Relaxed structures: P213 FeSi(110) on F-43m ZnS(110)

3 cells of FeSi(110) on 4 of ZnS(110), with [1-11] along [1-10]; the film is strained by −0.3% and −0.3% in the plane and +0.3% along its normal. The learned potential PET-MAD placed the film on the substrate, for up to three pairs of terminations. DFT then relaxed up to 6 Å on each side of the interface, with the rest of the substrate held and the rest of the film rigid, and the same atoms of each slab alone.

The interface (96 Fe, 40 S, 96 Si and 40 Zn atoms), relaxed in r2SCAN+rVV10:
272
Lattice="7.595 0 0 0 10.7409 0 0 0 56" pbc="T T F"
S 3.796 4.121 6.51
S 7.593 4.121 6.51
S 3.796 9.491 6.51
S 7.593 9.491 6.51
Zn 1.896 3.067 7.076
Zn 5.693 3.067 7.076
Zn 1.896 8.438 7.076
Zn 5.693 8.438 7.076
Zn 0.002 5.366 8.451
Zn 3.799 5.366 8.451
Zn 0.002 10.737 8.451
Zn 3.799 10.737 8.451
S 1.9 1.343 8.552
S 5.697 1.343 8.552
S 1.9 6.714 8.552
S 5.697 6.714 8.552
S 0.001 4.047 10.409
S 3.799 4.047 10.409
S 0.001 9.418 10.409
S 3.799 9.418 10.409
Zn 1.9 2.696 10.458
Zn 5.697 2.696 10.458
Zn 1.9 8.066 10.458
Zn 5.697 8.066 10.458
Zn 0 0 12.329
Zn 3.798 0 12.329
S 1.899 1.343 12.329
S 5.696 1.343 12.329
Zn 0 5.37 12.329
Zn 3.798 5.37 12.329
S 1.899 6.713 12.329
S 5.696 6.713 12.329
Zn 1.899 2.685 14.228
Zn 5.696 2.685 14.228
S 0 4.028 14.228
S 3.798 4.028 14.228
Zn 1.899 8.056 14.228
Zn 5.696 8.056 14.228
S 0 9.398 14.228
S 3.798 9.398 14.228
Zn 0 0 16.127
Zn 3.798 0 16.127
S 1.899 1.343 16.127
S 5.696 1.343 16.127
Zn 0 5.37 16.127
Zn 3.798 5.37 16.127
S 1.899 6.713 16.127
S 5.696 6.713 16.127
Zn 1.899 2.685 18.025
Zn 5.696 2.685 18.025
S 0 4.028 18.025
S 3.798 4.028 18.025
Zn 1.899 8.056 18.025
Zn 5.696 8.056 18.025
S 0 9.398 18.025
S 3.798 9.398 18.025
S 5.675 6.643 19.823
Zn 0.03 0.044 19.925
S 5.683 1.294 19.859
S 1.907 6.678 19.914
S 1.911 1.384 19.991
Zn 0.003 5.348 19.957
Zn 3.776 5.316 19.962
Zn 3.761 10.709 19.96
Zn 5.612 8.187 21.501
Zn 5.738 2.725 21.628
Zn 2 8.143 21.689
S 0.043 9.347 21.774
Zn 1.877 2.725 21.911
S 3.831 3.99 21.903
S 7.587 4.038 21.866
S 3.809 9.505 21.907
S 5.996 6.725 23.275
S 5.902 1.116 23.422
S 2.384 6.849 23.687
Zn 4.181 5.28 23.869
Zn 7.038 9.266 23.996
S 1.534 1.801 24.182
Zn 6.953 4.778 24.194
Zn 3.876 1.202 24.561
Si 6.493 2.353 25.165
Si 1.449 5.687 25.198
Si 4.075 9.323 25.161
Si 5.778 7.201 25.509
Fe 5.888 0.034 25.58
Fe 0.921 3.525 25.596
Fe 3.492 7.216 25.678
Si 3.198 3.716 25.75
Si 0.613 10.733 25.791
Fe 4.803 5.128 26.35
Fe 2.238 1.507 26.379
Fe 7.327 8.653 26.37
Fe 4.811 2.348 26.581
Fe 7.336 5.883 26.561
Fe 2.312 9.502 26.558
Si 1.514 7.462 27.116
Si 4.02 0.302 27.182
Fe 7.333 1.736 27.204
Si 6.541 3.877 27.209
Fe 2.272 5.318 27.256
Fe 4.83 8.935 27.26
Si 1.497 3.085 27.806
Si 4.038 6.665 27.819
Si 6.582 10.24 27.788
Si 1.546 0.372 28.205
Si 4.065 3.97 28.192
Si 6.61 7.53 28.177
Fe 3.377 1.849 28.803
Si 5.635 1.855 28.759
Fe 5.912 5.43 28.797
Si 0.575 5.454 28.767
Fe 0.864 8.996 28.795
Si 3.112 9.027 28.761
Fe 7.319 3.24 29.473
Fe 2.259 6.826 29.481
Fe 4.79 10.402 29.486
Fe 7.325 0.555 29.627
Fe 2.258 4.133 29.643
Fe 4.803 7.715 29.639
Si 1.506 2.087 30.328
Fe 4.788 3.551 30.341
Si 4.035 5.668 30.328
Fe 7.32 7.132 30.341
Si 6.578 9.252 30.32
Fe 2.257 10.709 30.345
Si 4.039 1.285 30.899
Si 6.571 4.865 30.899
Si 1.508 8.446 30.899
Si 6.572 2.181 31.32
Si 1.509 5.761 31.32
Si 4.041 9.342 31.32
Si 0.583 0.065 31.889
Fe 5.933 0.06 31.886
Fe 0.87 3.64 31.886
Si 3.115 3.645 31.889
Fe 3.402 7.221 31.886
Si 5.647 7.225 31.889
Fe 2.258 1.447 32.596
Fe 4.79 5.027 32.596
Fe 7.322 8.608 32.596
Fe 4.79 2.341 32.744
Fe 7.321 5.922 32.744
Fe 2.258 9.502 32.744
Si 4.043 0.298 33.449
Si 6.575 3.879 33.449
Si 1.511 7.459 33.449
Fe 7.319 1.763 33.451
Fe 2.256 5.343 33.451
Fe 4.787 8.923 33.451
Si 1.508 3.075 34.019
Si 4.039 6.656 34.019
Si 6.571 10.236 34.019
Si 1.509 0.391 34.44
Si 4.041 3.971 34.44
Si 6.572 7.551 34.44
Fe 3.402 1.85 35.006
Si 5.647 1.855 35.009
Si 0.583 5.435 35.009
Fe 5.933 5.431 35.006
Fe 0.87 9.011 35.006
Si 3.115 9.015 35.009
Fe 7.322 3.237 35.716
Fe 2.258 6.817 35.716
Fe 4.79 10.398 35.716
Fe 7.321 0.551 35.864
Fe 2.258 4.132 35.864
Fe 4.79 7.712 35.864
Si 1.511 2.088 36.569
Fe 4.787 3.553 36.571
Si 4.043 5.669 36.569
Fe 7.319 7.133 36.571
Si 6.575 9.249 36.569
Fe 2.256 10.713 36.571
Si 4.039 1.285 37.139
Si 6.571 4.865 37.139
Si 1.508 8.446 37.139
Si 6.572 2.181 37.56
Si 1.509 5.761 37.56
Si 4.041 9.342 37.56
Si 0.583 0.065 38.129
Fe 5.933 0.06 38.127
Fe 0.87 3.64 38.127
Si 3.115 3.645 38.129
Fe 3.402 7.221 38.127
Si 5.647 7.225 38.129
Fe 2.258 1.447 38.836
Fe 4.79 5.027 38.836
Fe 7.322 8.608 38.836
Fe 4.79 2.341 38.984
Fe 7.321 5.922 38.984
Fe 2.258 9.502 38.984
Si 4.043 0.298 39.689
Fe 7.319 1.763 39.691
Si 6.575 3.879 39.689
Fe 2.256 5.343 39.691
Si 1.511 7.459 39.689
Fe 4.787 8.923 39.691
Si 1.508 3.075 40.259
Si 4.039 6.656 40.259
Si 6.571 10.236 40.259
Si 1.509 0.391 40.68
Si 4.041 3.971 40.68
Si 6.572 7.551 40.68
Fe 3.402 1.85 41.246
Si 5.647 1.855 41.249
Si 0.583 5.435 41.249
Fe 5.933 5.431 41.246
Fe 0.87 9.011 41.246
Si 3.115 9.015 41.249
Fe 7.322 3.237 41.956
Fe 2.258 6.817 41.956
Fe 4.79 10.398 41.956
Fe 7.321 0.551 42.104
Fe 2.258 4.132 42.104
Fe 4.79 7.712 42.104
Si 1.511 2.088 42.809
Fe 4.787 3.553 42.811
Si 4.043 5.669 42.809
Fe 7.319 7.133 42.811
Si 6.575 9.249 42.809
Fe 2.256 10.713 42.811
Si 4.039 1.285 43.379
Si 6.571 4.865 43.379
Si 1.508 8.446 43.379
Si 6.572 2.181 43.8
Si 1.509 5.761 43.8
Si 4.041 9.342 43.8
Si 0.577 0.061 44.36
Fe 5.924 0.061 44.361
Fe 0.861 3.641 44.361
Si 3.108 3.641 44.36
Fe 3.393 7.221 44.361
Si 5.64 7.221 44.36
Fe 2.249 1.459 45.043
Fe 4.781 5.04 45.043
Fe 7.313 8.62 45.043
Fe 4.795 2.344 45.209
Fe 7.327 5.925 45.209
Fe 2.263 9.505 45.209
Si 4.051 0.296 45.918
Fe 7.303 1.752 45.926
Si 6.582 3.876 45.918
Fe 2.24 5.332 45.926
Si 1.519 7.456 45.918
Fe 4.771 8.912 45.926
Si 1.482 3.096 46.496
Si 4.013 6.676 46.496
Si 6.545 10.257 46.496
Si 1.526 0.385 46.864
Si 4.058 3.965 46.864
Si 6.589 7.545 46.864
Fe 3.373 1.874 47.394
Fe 5.905 5.454 47.394
Fe 0.841 9.034 47.394
Si 5.659 1.819 47.614
Si 0.596 5.399 47.614
Si 3.128 8.98 47.614
Fe 7.303 3.279 48.145
Fe 2.239 6.86 48.145
Fe 4.771 10.44 48.145
Fe 7.397 0.532 48.306
Fe 2.333 4.112 48.306
Fe 4.865 7.692 48.306
Si 1.476 2.055 48.937
Si 4.008 5.635 48.937
Si 6.539 9.216 48.937
Fe 4.793 3.512 48.954
Fe 7.325 7.092 48.954
Fe 2.261 10.672 48.954
Si 3.963 1.406 49.531
Si 6.495 4.986 49.531
Si 1.431 8.566 49.531

The strained slab of P213 FeSi(110) alone (96 Fe and 96 Si atoms), relaxed in r2SCAN+rVV10:
192
Lattice="7.595 0 0 0 10.7409 0 0 0 38.4" pbc="T T F"
Si 6.811 2.111 6.973
Si 1.748 5.691 6.973
Si 4.279 9.272 6.973
Si 0.569 0.001 7.564
Fe 5.904 0.055 7.588
Fe 0.841 3.636 7.588
Si 3.1 3.581 7.564
Fe 3.372 7.216 7.588
Si 5.632 7.162 7.564
Fe 2.223 1.484 8.231
Fe 4.755 5.064 8.23
Fe 7.286 8.644 8.231
Fe 4.837 2.31 8.371
Fe 7.369 5.891 8.371
Fe 2.305 9.471 8.371
Si 3.999 0.267 8.948
Si 6.531 3.847 8.948
Si 1.468 7.427 8.948
Fe 7.349 1.736 9.154
Fe 2.286 5.316 9.154
Fe 4.817 8.896 9.154
Si 1.501 3.081 9.674
Si 4.033 6.661 9.674
Si 6.564 10.242 9.674
Si 1.523 0.365 10.038
Si 4.054 3.946 10.038
Si 6.586 7.526 10.038
Fe 3.398 1.825 10.614
Si 5.638 1.853 10.619
Si 0.575 5.433 10.619
Fe 5.93 5.405 10.614
Fe 0.866 8.985 10.614
Si 3.106 9.013 10.619
Fe 7.32 3.235 11.338
Fe 2.257 6.815 11.338
Fe 4.788 10.395 11.338
Fe 7.334 0.538 11.506
Fe 2.271 4.118 11.506
Fe 4.803 7.699 11.506
Si 1.509 2.075 12.179
Fe 4.793 3.538 12.188
Si 4.041 5.656 12.179
Fe 7.325 7.118 12.188
Si 6.573 9.236 12.179
Fe 2.261 10.698 12.188
Si 4.042 1.273 12.751
Si 6.574 4.854 12.751
Si 1.51 8.434 12.751
Si 6.575 2.169 13.171
Si 1.512 5.75 13.171
Si 4.044 9.33 13.171
Fe 5.936 0.048 13.738
Si 0.586 0.053 13.741
Fe 0.873 3.629 13.738
Si 3.118 3.633 13.741
Fe 3.404 7.209 13.738
Si 5.649 7.213 13.741
Fe 2.261 1.435 14.448
Fe 4.793 5.016 14.448
Fe 7.324 8.596 14.448
Fe 4.793 2.33 14.596
Fe 7.324 5.91 14.596
Fe 2.261 9.49 14.596
Si 4.046 0.287 15.3
Fe 7.322 1.751 15.303
Si 6.577 3.867 15.3
Fe 2.258 5.331 15.303
Si 1.514 7.447 15.3
Fe 4.79 8.912 15.303
Si 1.51 3.064 15.871
Si 4.042 6.644 15.871
Si 6.574 10.224 15.871
Si 1.512 0.379 16.291
Si 4.044 3.959 16.291
Si 6.575 7.54 16.291
Fe 3.404 1.839 16.858
Si 5.649 1.843 16.86
Si 0.586 5.423 16.86
Fe 5.936 5.419 16.858
Fe 0.873 8.999 16.858
Si 3.118 9.004 16.86
Fe 7.324 3.225 17.568
Fe 2.261 6.806 17.568
Fe 4.793 10.386 17.568
Fe 7.324 0.54 17.716
Fe 2.261 4.12 17.716
Fe 4.793 7.7 17.716
Si 1.514 2.077 18.42
Fe 4.79 3.541 18.423
Si 4.046 5.657 18.42
Fe 7.322 7.121 18.423
Si 6.577 9.237 18.42
Fe 2.258 10.702 18.423
Si 4.042 1.273 18.991
Si 6.574 4.854 18.991
Si 1.51 8.434 18.991
Si 6.575 2.169 19.411
Si 1.512 5.75 19.411
Si 4.044 9.33 19.411
Fe 5.936 0.048 19.978
Si 0.586 0.053 19.981
Fe 0.873 3.629 19.978
Si 3.118 3.633 19.981
Fe 3.404 7.209 19.978
Si 5.649 7.213 19.981
Fe 2.261 1.435 20.688
Fe 4.793 5.016 20.688
Fe 7.324 8.596 20.688
Fe 4.793 2.33 20.836
Fe 7.324 5.91 20.836
Fe 2.261 9.49 20.836
Si 4.046 0.287 21.54
Fe 7.322 1.751 21.543
Si 6.577 3.867 21.54
Fe 2.258 5.331 21.543
Si 1.514 7.447 21.54
Fe 4.79 8.912 21.543
Si 1.51 3.064 22.111
Si 4.042 6.644 22.111
Si 6.574 10.224 22.111
Si 1.512 0.379 22.531
Si 4.044 3.959 22.531
Si 6.575 7.54 22.531
Fe 3.404 1.839 23.098
Si 5.649 1.843 23.1
Si 0.586 5.423 23.1
Fe 5.936 5.419 23.098
Fe 0.873 8.999 23.098
Si 3.118 9.004 23.1
Fe 7.324 3.225 23.808
Fe 2.261 6.806 23.808
Fe 4.793 10.386 23.808
Fe 7.324 0.54 23.956
Fe 2.261 4.12 23.956
Fe 4.793 7.7 23.956
Si 1.514 2.077 24.66
Fe 4.79 3.541 24.663
Si 4.046 5.657 24.66
Fe 7.322 7.121 24.663
Si 6.577 9.237 24.66
Fe 2.258 10.702 24.663
Si 4.042 1.273 25.231
Si 6.574 4.854 25.231
Si 1.51 8.434 25.231
Si 6.575 2.169 25.651
Si 1.512 5.75 25.651
Si 4.044 9.33 25.651
Si 0.579 0.049 26.212
Fe 5.927 0.049 26.212
Fe 0.864 3.629 26.212
Si 3.111 3.63 26.212
Fe 3.396 7.21 26.212
Si 5.643 7.21 26.212
Fe 2.252 1.448 26.894
Fe 4.784 5.028 26.894
Fe 7.315 8.608 26.894
Fe 4.798 2.333 27.06
Fe 7.33 5.913 27.06
Fe 2.266 9.493 27.06
Si 4.053 0.284 27.77
Fe 7.306 1.74 27.778
Si 6.585 3.864 27.77
Fe 2.243 5.32 27.778
Si 1.522 7.445 27.77
Fe 4.774 8.901 27.778
Si 1.485 3.084 28.348
Si 4.016 6.665 28.348
Si 6.548 10.245 28.348
Si 1.529 0.373 28.716
Si 4.06 3.953 28.716
Si 6.592 7.534 28.716
Fe 3.376 1.862 29.245
Fe 5.907 5.442 29.245
Fe 0.844 9.023 29.245
Si 5.662 1.807 29.465
Si 0.599 5.388 29.465
Si 3.13 8.968 29.465
Fe 7.306 3.268 29.996
Fe 2.242 6.848 29.996
Fe 4.774 10.428 29.996
Fe 7.4 0.52 30.157
Fe 2.336 4.1 30.157
Fe 4.868 7.681 30.157
Si 1.479 2.043 30.789
Fe 4.796 3.5 30.806
Si 4.01 5.624 30.789
Fe 7.328 7.08 30.806
Si 6.542 9.204 30.789
Fe 2.264 10.661 30.806
Si 3.966 1.394 31.382
Si 6.497 4.974 31.382
Si 1.434 8.555 31.382
